Relaxed point defects in Tb2NiB10 (Pbam)

Each is one defect in a periodic cell, named by the atoms that it adds and removes. Nearby atoms may have rearranged, and its site needn't be the most stable one. Unless it was free, the lattice is the bulk crystal's, which may come from another functional.

One Ni vacancy (B80Ni7Tb16), relaxed in r2SCAN:
103
Lattice="-5.5394 0 8.2803 0 0 -16.5607 0 -11.0654 0" pbc="T T T"
B -0.874 -7.735 -14.491
B -0.707 -5.978 -14.491
B -0.173 -2.048 -14.491
B -1.109 -1.262 -13.26
B -1.657 -6.805 -13.245
Tb -1.679 -9.606 -12.505
Tb -1.028 -3.992 -12.459
B -1.661 -6.803 -11.597
B -1.111 -1.259 -11.607
B -3.663 -8.872 -10.359
B -0.892 -7.733 -10.353
B -0.703 -5.984 -10.354
Ni -2.77 -5.533 -10.35
B -2.921 -3.474 -10.351
B -0.155 -2.056 -10.353
B -2.07 -0.456 -10.356
B -3.469 -10.609 -10.345
B -2.618 -7.591 -10.35
B -1.876 -2.193 -10.342
Ni 0 0 -10.347
B -4.429 -9.806 -9.094
B -1.659 -6.798 -9.106
B -3.878 -4.262 -9.104
B -1.114 -1.255 -9.105
Tb -1.043 -4.001 -8.27
Tb -1.765 -9.544 -8.239
Tb -4.511 -7.074 -8.242
Tb -3.861 -1.46 -8.195
B -1.651 -6.788 -7.457
B -3.882 -4.26 -7.456
B -1.112 -1.25 -7.457
B -4.43 -9.804 -7.44
B -3.463 -10.59 -6.21
B -5.366 -9.018 -6.21
B -3.644 -8.854 -6.21
B -0.877 -7.721 -6.21
B -2.603 -7.58 -6.21
B -0.7 -5.981 -6.21
Ni -2.766 -5.525 -6.21
B -4.833 -5.087 -6.21
B -2.934 -3.464 -6.21
B -4.666 -3.331 -6.21
B -1.891 -2.185 -6.21
B -0.166 -2.06 -6.21
B -2.074 -0.442 -6.21
Ni 0 0 -6.21
B -4.43 -9.804 -4.98
B -1.651 -6.788 -4.964
B -3.882 -4.26 -4.965
B -1.112 -1.25 -4.964
Tb -1.765 -9.544 -4.182
Tb -4.511 -7.074 -4.179
Tb -1.043 -4.001 -4.151
Tb -3.861 -1.46 -4.225
B -4.429 -9.806 -3.327
B -1.659 -6.798 -3.315
B -3.878 -4.262 -3.317
B -1.114 -1.255 -3.316
B -3.469 -10.609 -2.076
B -5.385 -9.009 -2.073
B -3.663 -8.872 -2.062
B -0.892 -7.733 -2.067
B -2.618 -7.591 -2.071
B -0.703 -5.984 -2.067
Ni -2.77 -5.533 -2.07
B -4.837 -5.081 -2.074
B -2.921 -3.474 -2.069
B -4.647 -3.332 -2.073
B -1.876 -2.193 -2.078
B -0.155 -2.056 -2.067
B -2.07 -0.456 -2.065
Ni 0 0 -2.074
B -4.425 -9.81 -0.824
B -1.661 -6.803 -0.823
B -3.881 -4.267 -0.826
B -1.111 -1.259 -0.813
Tb -4.497 -7.064 0.01
Tb -1.028 -3.992 0.038
Tb -3.774 -1.522 0.042
Tb -1.679 -9.606 0.085
B -4.427 -9.815 0.824
B -1.657 -6.805 0.825
B -3.888 -4.277 0.823
B -1.109 -1.262 0.84
B -3.466 -10.623 2.07
B -5.373 -9.005 2.07
B -3.649 -8.881 2.07
B -2.605 -7.601 2.07
Ni -2.774 -5.54 2.07
B -4.84 -5.084 2.07
B -2.937 -3.485 2.07
B -4.663 -3.344 2.07
B -1.896 -2.211 2.07
B -2.077 -0.476 2.07
B -4.427 -9.815 3.317
B -3.888 -4.277 3.317
Tb -4.497 -7.064 4.13
Tb -3.774 -1.522 4.099
B -4.425 -9.81 4.964
B -3.881 -4.267 4.966
B -5.385 -9.009 6.213
B -4.837 -5.081 6.214
B -4.647 -3.332 6.213
